Relaxed surfaces of CuAg15Pt8 (Cm)

Miller indices refer to the conventional cell with roughly a = 11.2 Å, b = 9.3 Å, c = 7.5 Å, beta = 100.7°. A slab's termination, or an adsorbate's site, needn't be the most stable one. Unless it was free, the lattice is the bulk crystal's, which may come from another functional.

A (001) slab (30 Ag, 2 Cu and 16 Pt atoms), relaxed in r2SCAN with the first 24 atoms held:
48
Lattice="7.3149 0 0 -1.2797 7.2021 0 0 0 27.659" pbc="T T F"
Ag 2.58 0.904 6.034
Ag 0.429 2.707 6.033
Ag 5.597 4.504 6.034
Ag 3.445 6.306 6.033
Pt 7.31 0.004 6.759
Pt 5.163 1.803 6.771
Pt 3.012 3.606 6.764
Pt 0.863 5.406 6.773
Ag 3.652 0.004 8.48
Ag 1.508 1.811 8.463
Ag 6.67 3.606 8.48
Ag 4.516 5.401 8.463
Ag 6.249 0.893 9.274
Ag 4.09 2.703 9.272
Ag 1.934 4.509 9.273
Ag -0.225 6.319 9.275
Pt 2.532 0.881 10.912
Pt 0.411 2.655 10.913
Pt 5.611 4.555 10.912
Pt 3.493 6.332 10.913
Cu 7.308 0.006 11.788
Ag 5.18 1.789 11.758
Ag 3.011 3.606 11.765
Ag 0.842 5.424 11.758
Ag 3.65 0.006 13.402
Ag 1.489 1.795 13.386
Ag 6.668 3.608 13.402
Ag 4.528 5.422 13.386
Pt 6.243 0.899 14.193
Pt 4.084 2.707 14.247
Pt 1.94 4.504 14.237
Pt -0.23 6.323 14.178
Ag 2.574 0.912 15.896
Ag 0.424 2.708 15.913
Ag 5.588 4.509 15.896
Ag 3.444 6.311 15.913
Ag 7.302 0.011 16.631
Ag 0.857 5.412 16.633
Ag 5.16 1.806 16.679
Ag 3.007 3.61 16.693
Pt 1.482 1.754 18.407
Pt -0.636 3.664 18.405
Pt 4.568 5.436 18.407
Pt 2.316 7.187 18.405
Cu -0.217 6.311 18.824
Ag 6.25 0.892 19.092
Ag 4.083 2.709 19.105
Ag 1.91 4.529 19.096

A (001) slab with O added as an adsorbate (30 Ag, 2 Cu, 1 O and 16 Pt atoms), relaxed in r2SCAN with the first 24 atoms held:
49
Lattice="7.3149 0 0 -1.2797 7.2021 0 0 0 27.659" pbc="T T F"
Ag 2.58 0.904 6.034
Ag 0.429 2.707 6.033
Ag 5.597 4.504 6.034
Ag 3.445 6.306 6.033
Pt 7.31 0.004 6.759
Pt 5.163 1.803 6.771
Pt 3.012 3.606 6.764
Pt 0.863 5.406 6.773
Ag 3.652 0.004 8.48
Ag 1.508 1.811 8.463
Ag 6.67 3.606 8.48
Ag 4.516 5.401 8.463
Ag 6.249 0.893 9.274
Ag 4.09 2.703 9.272
Ag 1.934 4.509 9.273
Ag -0.225 6.319 9.275
Pt 2.532 0.881 10.912
Pt 0.411 2.655 10.913
Pt 5.611 4.555 10.912
Pt 3.493 6.332 10.913
Cu 7.308 0.006 11.788
Ag 5.18 1.789 11.758
Ag 3.011 3.606 11.765
Ag 0.842 5.424 11.758
Ag 3.65 0.005 13.399
Ag 1.493 1.79 13.383
Ag 6.671 3.608 13.392
Ag 4.534 5.422 13.377
Pt 6.252 0.897 14.188
Pt 4.083 2.7 14.243
Pt 1.942 4.509 14.235
Pt -0.225 6.321 14.193
Ag 2.567 0.893 15.923
Ag 0.419 2.693 15.888
Ag 5.578 4.487 15.881
Ag 3.441 6.297 15.889
Ag 5.149 1.77 16.67
Ag 2.982 3.584 16.685
Ag 0.847 5.403 16.663
Ag 6.025 7.195 16.66
Pt -0.643 3.615 18.354
Pt 4.531 5.411 18.356
Pt 1.407 1.862 18.471
Pt 2.445 7.123 18.47
Cu -0.38 6.105 18.948
Ag 6.241 0.875 19.123
Ag 4.119 2.742 19.099
Ag 1.906 4.507 19.128
O 2.054 0.278 19.527

A (001) slab with O added as an adsorbate (30 Ag, 2 Cu, 1 O and 16 Pt atoms), relaxed in r2SCAN with the first 24 atoms held:
49
Lattice="7.3149 0 0 -1.2797 7.2021 0 0 0 27.659" pbc="T T F"
Ag 2.58 0.904 6.034
Ag 0.429 2.707 6.033
Ag 5.597 4.504 6.034
Ag 3.445 6.306 6.033
Pt 7.31 0.004 6.759
Pt 5.163 1.803 6.771
Pt 3.012 3.606 6.764
Pt 0.863 5.406 6.773
Ag 3.652 0.004 8.48
Ag 1.508 1.811 8.463
Ag 6.67 3.606 8.48
Ag 4.516 5.401 8.463
Ag 6.249 0.893 9.274
Ag 4.09 2.703 9.272
Ag 1.934 4.509 9.273
Ag -0.225 6.319 9.275
Pt 2.532 0.881 10.912
Pt 0.411 2.655 10.913
Pt 5.611 4.555 10.912
Pt 3.493 6.332 10.913
Cu 7.308 0.006 11.788
Ag 5.18 1.789 11.758
Ag 3.011 3.606 11.765
Ag 0.842 5.424 11.758
Ag 3.65 0.008 13.391
Ag 1.488 1.799 13.386
Ag 6.671 3.608 13.403
Ag 4.53 5.423 13.375
Pt 6.244 0.905 14.193
Pt 4.085 2.709 14.249
Pt 1.94 4.501 14.237
Pt -0.23 6.325 14.171
Ag 2.581 0.913 15.885
Ag 0.428 2.712 15.948
Ag 5.587 4.514 15.886
Ag 3.448 6.315 15.882
Ag 7.305 0.024 16.63
Ag 0.862 5.407 16.635
Ag 5.173 1.817 16.693
Ag 3.001 3.608 16.709
Pt 4.539 5.452 18.358
Pt 2.359 7.181 18.354
Pt 1.589 1.628 18.472
Pt 6.581 3.791 18.468
Cu -0.214 6.314 18.818
Ag 4.087 2.712 19.125
Ag 6.225 0.845 19.158
Ag 1.952 4.598 19.171
O 0.464 2.749 19.668

A (001) slab with OH added as an adsorbate (30 Ag, 2 Cu, 1 H, 1 O and 16 Pt atoms), relaxed in r2SCAN with the first 24 atoms held:
50
Lattice="7.3149 0 0 -1.2797 7.2021 0 0 0 27.659" pbc="T T F"
Ag 2.58 0.904 6.034
Ag 0.429 2.707 6.033
Ag 5.597 4.504 6.034
Ag 3.445 6.306 6.033
Pt 7.31 0.004 6.759
Pt 5.163 1.803 6.771
Pt 3.012 3.606 6.764
Pt 0.863 5.406 6.773
Ag 3.652 0.004 8.48
Ag 1.508 1.811 8.463
Ag 6.67 3.606 8.48
Ag 4.516 5.401 8.463
Ag 6.249 0.893 9.274
Ag 4.09 2.703 9.272
Ag 1.934 4.509 9.273
Ag -0.225 6.319 9.275
Pt 2.532 0.881 10.912
Pt 0.411 2.655 10.913
Pt 5.611 4.555 10.912
Pt 3.493 6.332 10.913
Cu 7.308 0.006 11.788
Ag 5.18 1.789 11.758
Ag 3.011 3.606 11.765
Ag 0.842 5.424 11.758
Ag 3.652 0.005 13.39
Ag 1.492 1.795 13.377
Ag 6.67 3.605 13.391
Ag 4.529 5.419 13.376
Pt 6.25 0.893 14.203
Pt 4.093 2.7 14.241
Pt 1.932 4.51 14.236
Pt -0.231 6.323 14.188
Ag 2.582 0.911 15.871
Ag 0.428 2.709 15.891
Ag 5.598 4.507 15.869
Ag 3.45 6.315 15.886
Ag 0.005 0.001 16.701
Ag 5.188 1.791 16.707
Ag 3.019 3.614 16.673
Ag 0.844 5.429 16.674
Pt 1.515 1.804 18.324
Pt 4.521 5.391 18.32
Pt -0.64 3.651 18.371
Pt 2.323 7.192 18.364
Cu -0.134 6.294 18.998
Ag 4.09 2.697 19.104
Ag 1.919 4.518 19.098
Ag 6.242 0.907 19.188
O -1.066 6.822 20.562
H 5.739 6.092 20.93

A (001) slab with OH added as an adsorbate (30 Ag, 2 Cu, 1 H, 1 O and 16 Pt atoms), relaxed in r2SCAN with the first 24 atoms held:
50
Lattice="7.3149 0 0 -1.2797 7.2021 0 0 0 27.659" pbc="T T F"
Ag 2.58 0.904 6.034
Ag 0.429 2.707 6.033
Ag 5.597 4.504 6.034
Ag 3.445 6.306 6.033
Pt 7.31 0.004 6.759
Pt 5.163 1.803 6.771
Pt 3.012 3.606 6.764
Pt 0.863 5.406 6.773
Ag 3.652 0.004 8.48
Ag 1.508 1.811 8.463
Ag 6.67 3.606 8.48
Ag 4.516 5.401 8.463
Ag 6.249 0.893 9.274
Ag 4.09 2.703 9.272
Ag 1.934 4.509 9.273
Ag -0.225 6.319 9.275
Pt 2.532 0.881 10.912
Pt 0.411 2.655 10.913
Pt 5.611 4.555 10.912
Pt 3.493 6.332 10.913
Cu 7.308 0.006 11.788
Ag 5.18 1.789 11.758
Ag 3.011 3.606 11.765
Ag 0.842 5.424 11.758
Ag 3.653 0.003 13.401
Ag 1.489 1.791 13.373
Ag 6.667 3.606 13.397
Ag 4.527 5.419 13.38
Pt 6.248 0.888 14.196
Pt 4.083 2.706 14.236
Pt 1.933 4.506 14.232
Pt -0.232 6.322 14.186
Ag 2.583 0.92 15.874
Ag 0.439 2.708 15.881
Ag 5.595 4.519 15.887
Ag 3.461 6.308 15.918
Ag 0.007 0.005 16.69
Ag 5.173 1.806 16.664
Ag 3.031 3.645 16.688
Ag 0.849 5.423 16.657
Pt 1.492 1.775 18.353
Pt -0.608 3.6 18.353
Pt 4.536 5.396 18.399
Pt 2.295 7.194 18.369
Cu -0.045 6.343 18.994
Ag 6.198 0.967 19.12
Ag 4.06 2.692 19.1
Ag 1.913 4.511 19.102
O 5.726 6.127 20.143
H 5.739 5.435 20.813

A (001) slab with OH added as an adsorbate (30 Ag, 2 Cu, 1 H, 1 O and 16 Pt atoms), relaxed in r2SCAN with the first 24 atoms held:
50
Lattice="7.3149 0 0 -1.2797 7.2021 0 0 0 27.659" pbc="T T F"
Ag 4.082 2.709 6.048
Ag 6.25 0.892 6.059
Ag 1.909 4.53 6.054
Cu -0.218 6.312 6.321
Pt 1.482 1.753 6.75
Pt -0.637 3.666 6.752
Pt 4.568 5.436 6.75
Pt 2.314 7.187 6.752
Ag 7.3 0.012 8.516
Ag 5.158 1.807 8.475
Ag 3.007 3.61 8.46
Ag 0.856 5.412 8.513
Ag 0.423 2.708 9.249
Ag 3.443 6.312 9.249
Ag 2.574 0.913 9.269
Ag 5.586 4.508 9.269
Pt 4.082 2.709 10.91
Pt 1.932 4.511 10.905
Pt 6.248 0.894 10.951
Pt -0.23 6.323 10.96
Ag 3.65 0.007 11.773
Ag 1.488 1.795 11.788
Ag 6.667 3.607 11.773
Ag 4.528 5.424 11.788
Cu 7.305 0.008 13.376
Ag 5.181 1.788 13.416
Ag 3.009 3.608 13.393
Ag 0.839 5.427 13.412
Pt 2.527 0.882 14.234
Pt 0.406 2.652 14.237
Pt 5.609 4.56 14.234
Pt 3.495 6.339 14.237
Ag 6.257 0.887 15.922
Ag 4.088 2.704 15.871
Ag 1.933 4.51 15.863
Ag -0.24 6.331 15.897
Ag 3.644 0.013 16.667
Ag 1.502 1.805 16.691
Ag 6.66 3.612 16.667
Ag 4.52 5.407 16.691
Pt 0.902 5.374 18.343
Pt 5.122 1.838 18.39
Pt 3.019 3.6 18.359
Pt 7.299 0.014 18.46
Ag 2.583 0.904 19.149
Ag 0.424 2.735 19.104
Ag 5.597 4.501 19.149
Ag 3.417 6.306 19.104
O -1.07 7.026 20.484
H 6.849 0.39 20.881
